Relaxed structures: Au(111) on ZrO2(001) (baddeleyite structure)

The metal film is strained to fit the substrate, and the learned potential PET-MAD placed it. DFT then relaxed the substrate's upper half and the film's two nearest planes, with the rest of the film rigid.

The substrate's slab alone (48 O and 24 Zr atoms), relaxed in r2SCAN+rVV10:
72
Lattice="0 5.2324 0 -15.392 0 0 0 0 30.046" pbc="T T F"
O -13.89 1.522 5.5
O -8.759 1.522 5.5
O -3.629 1.522 5.5
O -11.561 4.196 5.853
O -6.431 4.196 5.853
O -1.3 4.196 5.853
Zr -15.112 0.241 6.418
Zr -9.981 0.241 6.418
Zr -4.851 0.241 6.418
Zr -12.736 2.785 6.655
Zr -7.605 2.785 6.655
Zr -2.474 2.785 6.655
O -11.226 1.551 7.164
O -6.096 1.551 7.164
O -0.965 1.551 7.164
O -14.319 3.913 7.59
O -9.188 3.913 7.59
O -4.058 3.913 7.59
O -13.962 1.223 8.071
O -8.831 1.223 8.071
O -3.7 1.223 8.071
O -11.979 3.55 8.598
O -6.849 3.55 8.598
O -1.718 3.55 8.598
Zr -10.307 2.394 9.004
Zr -5.176 2.394 9.004
Zr -0.045 2.394 9.004
Zr -13.178 4.996 9.369
Zr -8.047 4.996 9.369
Zr -2.917 4.996 9.369
O -11.52 0.945 9.763
O -6.389 0.945 9.763
O -1.259 0.945 9.763
O -14.768 3.881 10.402
O -9.638 3.881 10.402
O -4.507 3.881 10.402
O -14.316 1.329 10.714
O -9.185 1.329 10.714
O -4.054 1.329 10.714
O -12.39 4.274 11.239
O -7.26 4.274 11.239
O -2.129 4.274 11.239
Zr -10.753 0.237 11.675
Zr -5.622 0.237 11.675
Zr -0.491 0.237 11.675
Zr -13.614 2.849 12.033
Zr -8.484 2.849 12.033
Zr -3.353 2.849 12.033
O -11.955 1.673 12.448
O -6.824 1.673 12.448
O -1.694 1.673 12.448
O -15.086 4.016 12.957
O -9.956 4.016 12.957
O -4.825 4.016 12.957
O -14.745 1.33 13.477
O -9.614 1.33 13.477
O -4.484 1.33 13.477
O -12.686 3.705 13.861
O -7.555 3.705 13.861
O -2.425 3.705 13.861
Zr -11.193 2.454 14.392
Zr -6.062 2.454 14.392
Zr -0.931 2.454 14.392
Zr -13.939 5.005 14.624
Zr -8.808 5.005 14.624
Zr -3.678 5.005 14.624
O -12.371 1.054 15.202
O -7.24 1.054 15.202
O -2.109 1.054 15.202
O -15.166 3.724 15.535
O -10.035 3.724 15.535
O -4.904 3.724 15.535

The strained film alone (40 Au atoms), relaxed in r2SCAN+rVV10:
40
Lattice="0 5.2324 0 -15.392 0 0 0 0 30.046" pbc="T T F"
Au -12.835 0.955 18.094
Au -9.757 0.955 18.094
Au -6.678 0.955 18.094
Au -3.6 0.955 18.094
Au -0.521 0.955 18.094
Au -14.374 3.571 18.094
Au -11.296 3.571 18.094
Au -8.217 3.571 18.094
Au -5.139 3.571 18.094
Au -2.061 3.571 18.094
Au -14.373 0.103 20.318
Au -11.295 0.103 20.318
Au -8.216 0.103 20.318
Au -5.138 0.103 20.318
Au -2.059 0.103 20.318
Au -12.834 2.719 20.318
Au -9.755 2.719 20.318
Au -6.677 2.719 20.318
Au -3.599 2.719 20.318
Au -0.52 2.719 20.318
Au -14.37 1.87 22.528
Au -11.291 1.87 22.528
Au -8.213 1.87 22.528
Au -5.135 1.87 22.528
Au -2.056 1.87 22.528
Au -12.831 4.486 22.528
Au -9.752 4.486 22.528
Au -6.674 4.486 22.528
Au -3.595 4.486 22.528
Au -0.517 4.486 22.528
Au -12.831 0.998 24.896
Au -9.752 0.998 24.896
Au -6.674 0.998 24.896
Au -3.595 0.998 24.896
Au -0.517 0.998 24.896
Au -14.37 3.614 24.896
Au -11.291 3.614 24.896
Au -8.213 3.614 24.896
Au -5.135 3.614 24.896
Au -2.056 3.614 24.896
